Relaxed structures from a DFT study of the aqueous cleavage of the Si-N bond of Si(NH2)3-NHSiH3 (a cluster model of silicon nitride) by HF; 3 further explicit waters

They can include metastable forms and fragments. Learned potentials proposed many of the starting structures.

The reactants' complex (1 F, 17 H, 4 N, 3 O and 2 Si atoms, singlet), relaxed in B3LYP-D4 in a continuum of water:
27
pbc="F F F"
N 1.499 -0.043 1.766
Si 1.094 0.92 0.403
N 1.977 2.283 -0.099
N -0.483 1.674 0.96
N 0.866 -0.092 -0.934
Si 0.85 0.332 -2.618
F -2.39 -0.089 1.079
O -2.532 -1.174 -1.275
O -0.742 -1.872 2.13
O -0.429 -2.854 -0.494
H 2.286 -0.684 1.651
H 1.586 0.424 2.67
H 2.89 2.163 -0.536
H -1.444 -1.254 1.801
H -1.281 0.952 1.019
H -0.415 2.114 1.887
H 0.561 -1.054 -0.738
H 2.188 0.775 -3.087
H -0.109 1.428 -2.908
H 0.45 -0.879 -3.373
H 1.945 3.154 0.428
H -3.41 -1.57 -1.37
H -0.801 2.411 0.318
H -0.493 -2.644 0.466
H 0.067 -1.31 2.102
H -1.197 -2.371 -0.874
H -2.535 -0.738 -0.376

The products' complex (1 F, 17 H, 4 N, 3 O and 2 Si atoms, singlet), relaxed in B3LYP-D4 in a continuum of water:
27
pbc="F F F"
N 1.442 0.559 -2.181
Si 0.184 -0.015 -1.158
N 0.993 -1.859 -1.279
N -1.324 -0.712 -1.739
N -0.072 2.02 2.178
Si 1.304 3.082 2.07
F -0.517 1.539 -1.018
O 0.463 -0.159 0.491
O -2.835 -1.994 0.228
O -0.565 -2.333 1.845
H 1.442 1.513 -2.528
H 2.123 -0.025 -2.657
H 1.95 -1.867 -0.916
H 0.467 -2.532 -0.714
H -1.259 -1.489 -2.397
H -3.199 -2.775 -0.216
H -0.243 1.602 3.096
H 1.201 4.319 2.892
H 2.493 2.321 2.523
H 1.46 3.479 0.651
H 1.034 -2.235 -2.231
H 0.229 0.634 1.043
H -1.978 -0.03 -2.123
H -0.113 -1.565 1.423
H -2.299 -1.523 -0.478
H -0.957 2.398 1.832
H -1.422 -2.352 1.364

An intermediate (1 F, 17 H, 4 N, 3 O and 2 Si atoms, singlet), relaxed in B3LYP-D4 in a continuum of water:
27
pbc="F F F"
N -0.391 1.901 0.63
Si 0.51 0.661 -0.228
N 0.837 -0.252 1.525
N 2.245 0.748 -0.464
N -0.339 -0.758 -0.772
Si -1.123 -0.953 -2.293
F 0.211 1.43 -1.744
O -2.957 0.913 1.013
O 2.988 -1.698 -1.655
O -1.827 -1.111 2.498
H -0.493 2.784 0.13
H -0.143 2.105 1.598
H 1.407 -1.096 1.412
H 1.33 0.338 2.201
H 2.562 1.442 -1.139
H 2.851 0.786 0.355
H -0.438 -1.549 -0.14
H -1.731 -2.312 -2.297
H -0.204 -0.873 -3.459
H -2.221 0.023 -2.532
H -0.049 -0.55 1.972
H -2.053 1.298 0.809
H -3.283 0.575 0.165
H 2.739 -0.826 -1.238
H 3.948 -1.648 -1.771
H -2.055 -0.964 3.428
H -2.322 -0.414 2

An intermediate (1 F, 17 H, 4 N, 3 O and 2 Si atoms, singlet), relaxed in B3LYP-D4 in a continuum of water:
27
pbc="F F F"
N -0.436 0.454 -2.599
Si -0.044 -0.7 -1.399
N 1.203 0.609 -0.607
N 1.184 -1.893 -1.296
N -1.069 -0.64 0.157
Si -0.859 -2.033 1.283
F -1.157 -1.825 -2.051
O -0.729 1.451 1.69
O 1.689 0.75 2.4
O -0.224 3.228 -0.129
H -0.023 1.376 -2.689
H -1.076 0.236 -3.355
H 1.525 0.394 0.348
H 0.793 1.556 -0.552
H 2.147 -1.716 -1.031
H 1.053 -2.822 -1.684
H -0.947 0.275 0.782
H -1.087 -3.299 0.561
H 0.502 -1.956 1.844
H -1.871 -1.859 2.349
H -2.053 -0.614 -0.139
H -1.444 1.558 2.332
H -0.514 2.605 0.619
H 2.044 0.692 -1.186
H 0.728 1.02 2.234
H 1.637 -0.097 2.864
H -0.971 3.248 -0.745

An intermediate (1 F, 17 H, 4 N, 3 O and 2 Si atoms, singlet), relaxed in B3LYP-D4 in a continuum of water:
27
pbc="F F F"
N 1.003 -0.074 1.128
Si 0.92 0.862 -0.36
N 2.163 0.75 -1.559
N -0.573 1.753 -0.624
N -0.006 -0.762 -1.268
Si 0.943 -2.237 -1.635
F 1.674 2.19 0.418
O -2.566 1.045 1.21
O -2.33 -1.542 0.351
O -0.693 0.641 3.216
H 1.853 0.11 1.662
H 0.875 -1.083 1.094
H -0.427 -0.42 -2.14
H 2.847 1.501 -1.607
H -1.09 1.567 -1.483
H -0.467 2.763 -0.534
H -0.821 -1.02 -0.674
H 1.715 -1.988 -2.869
H 0.003 -3.363 -1.843
H 1.827 -2.526 -0.489
H 2.008 0.356 -2.483
H -1.873 1.343 0.554
H -2.049 0.974 2.044
H -2.49 -0.633 0.718
H -2.044 -2.07 1.111
H -0.324 1.446 3.608
H -0.077 0.416 2.457
